Relaxed point defects in Pb3SnTe4 (Pm-3m)

Each is one defect in a periodic cell, named by the atoms that it adds and removes. Nearby atoms may have rearranged, and its site needn't be the most stable one. Unless it was free, the lattice is the bulk crystal's, which may come from another functional.

One Sn vacancy (Pb18Sn5Te24, charge -2), loosely relaxed in r2SCAN+rVV10:
47
Lattice="6.4542 -6.4542 6.4542 6.4542 -6.4542 -6.4542 6.4542 12.9084 0" pbc="T T T"
Pb 9.65 -6.469 -3.257
Pb 9.698 6.453 -3.269
Te 12.899 6.459 -3.251
Pb 6.457 -3.27 -3.239
Te 9.683 -3.228 -3.229
Pb 12.908 -3.225 -3.22
Te 6.444 -0.01 -3.248
Pb 9.673 -0.007 -3.182
Te 12.915 0.008 -3.248
Pb 6.453 3.228 -3.218
Te 9.682 3.225 -3.234
Pb 12.909 3.274 -3.241
Te 12.915 -9.482 -0.003
Sn 12.943 -6.494 0.004
Sn 6.455 -6.449 -0.005
Te 9.722 -6.43 -0.014
Pb 3.247 -3.209 0.005
Te 6.456 -3.237 -0.001
Pb 9.665 -3.208 0.004
Pb 16.151 -3.189 0
Te 12.917 -3.106 -0.007
Te 3.348 -0.026 -0.009
Sn 6.39 0.024 -0.007
Te 9.692 0.003 -0.01
Sn 12.981 -0.021 0.018
Te 16.029 0.032 -0.007
Te 6.452 3.101 -0.007
Pb 3.21 3.196 0.005
Pb 9.69 3.211 0.001
Te 12.91 3.235 -0.01
Pb 16.111 3.216 0.004
Te 9.659 6.436 -0.007
Sn 6.426 6.492 0.006
Te 6.457 9.483 -0.007
Te 9.682 -9.683 3.22
Te 6.45 -6.452 3.234
Te 3.229 -3.229 3.22
Te 9.682 -3.229 3.216
Te 6.439 -0.007 3.215
Pb 9.667 -0.011 3.182
Te 12.91 0.012 3.215
Te 9.679 3.225 3.216
Pb 9.689 6.455 3.242
Pb 9.645 -6.472 3.258
Pb 6.454 -3.269 3.278
Pb 12.903 3.271 3.273
Te 9.69 0.001 6.442

Sn in place of one Te atom (Pb18Sn7Te23, charge +4), loosely relaxed in r2SCAN+rVV10:
48
Lattice="6.4542 -6.4542 6.4542 6.4542 -6.4542 -6.4542 6.4542 12.9084 0" pbc="T T T"
Sn 12.773 6.364 -6.231
Pb 9.63 -0.086 -3.445
Te 6.371 -0.047 -3.377
Pb 6.225 -3.405 -3.344
Te 9.492 -3.2 -3.343
Te 12.788 0.033 -3.319
Te 15.911 3.212 -3.307
Te 12.685 6.401 -3.312
Te 9.473 3.187 -3.245
Pb 9.447 -6.562 -3.069
Pb 12.688 3.158 -3.081
Pb 9.467 6.324 -3.119
Pb 12.729 -3.181 -3.04
Sn 7.02 -0.628 -0.602
Te 6.722 -3.398 -0.197
Te 9.761 0.026 -0.164
Te 12.98 -9.509 -0.149
Te 16.271 0.109 -0.051
Pb 9.79 -9.647 0.045
Sn 12.981 -6.55 -0.016
Pb 3.379 -3.272 0.025
Te 13.112 -3.036 0.002
Te 6.482 3.281 0.019
Te 13.007 3.289 0.004
Pb 3.243 3.582 -0.002
Te 9.717 6.601 -0.033
Te 6.611 9.801 -0.022
Te 9.737 -6.419 0.092
Pb 9.956 -3.252 0.062
Pb 9.752 3.223 0.119
Pb 16.311 -3.104 0.157
Sn 13.108 -0.091 0.233
Sn 12.932 6.235 0.205
Sn 6.499 6.605 0.215
Sn 4.937 0.831 0.692
Te 9.462 -3.252 3.123
Pb 9.495 -0.11 3.071
Te 12.741 -0.055 3.124
Te 12.766 6.425 3.136
Pb 9.481 -6.604 3.241
Pb 6.211 -3.303 3.167
Te 6.26 0.094 3.156
Te 9.476 3.186 3.188
Te 15.913 3.18 3.155
Pb 12.677 -3.305 3.338
Pb 12.688 3.13 3.326
Pb 9.556 6.326 3.271
Te 9.757 0.172 6.293

Te in place of one Sn atom (Pb18Sn5Te25, charge -2), loosely relaxed in r2SCAN+rVV10:
48
Lattice="6.4542 -6.4542 6.4542 6.4542 -6.4542 -6.4542 6.4542 12.9084 0" pbc="T T T"
Pb 6.451 -3.331 -3.253
Pb 12.899 3.321 -3.268
Pb 9.621 -6.495 -3.23
Te 9.685 -3.262 -3.231
Pb 12.903 -3.231 -3.223
Te 6.451 -0.039 -3.221
Pb 9.672 -0.04 -3.248
Te 12.906 0.008 -3.211
Pb 6.449 3.224 -3.22
Te 9.669 3.2 -3.215
Pb 9.691 6.432 -3.235
Te 9.672 9.656 -3.227
Te 12.879 6.442 -3.028
Pb 9.747 -9.66 0.001
Te 12.944 -9.227 0
Sn 6.442 -6.439 -0.008
Te 9.729 -6.412 -0.039
Sn 12.904 -6.348 -0.013
Te 6.414 -3.224 -0.001
Pb 9.629 -3.224 0.005
Pb 16.172 -3.21 0.001
Te 12.899 -3.031 0
Te 0.056 -0.005 -0.005
Te 3.121 0.043 -0.042
Sn 6.437 0.007 -0.016
Te 9.7 0.03 -0.003
Sn 12.97 0.01 0.029
Te 16.323 0.023 0.032
Te 6.472 3.042 -0.001
Te 12.948 3.233 0.001
Pb 3.197 3.261 0.009
Pb 9.734 3.275 0
Sn 6.458 6.349 0.024
Te 9.648 6.482 0.025
Te 6.424 9.227 0.003
Pb 9.604 9.713 -0.001
Te 6.468 -6.463 3.007
Pb 9.642 -6.498 3.221
Te 9.686 -3.255 3.213
Te 6.438 -0.044 3.199
Pb 9.659 -0.04 3.243
Te 12.889 0.013 3.207
Te 9.67 3.203 3.231
Pb 9.71 6.425 3.223
Te 9.671 9.655 3.227
Pb 6.452 -3.331 3.288
Pb 12.901 3.331 3.273
Te 9.695 0.029 6.448
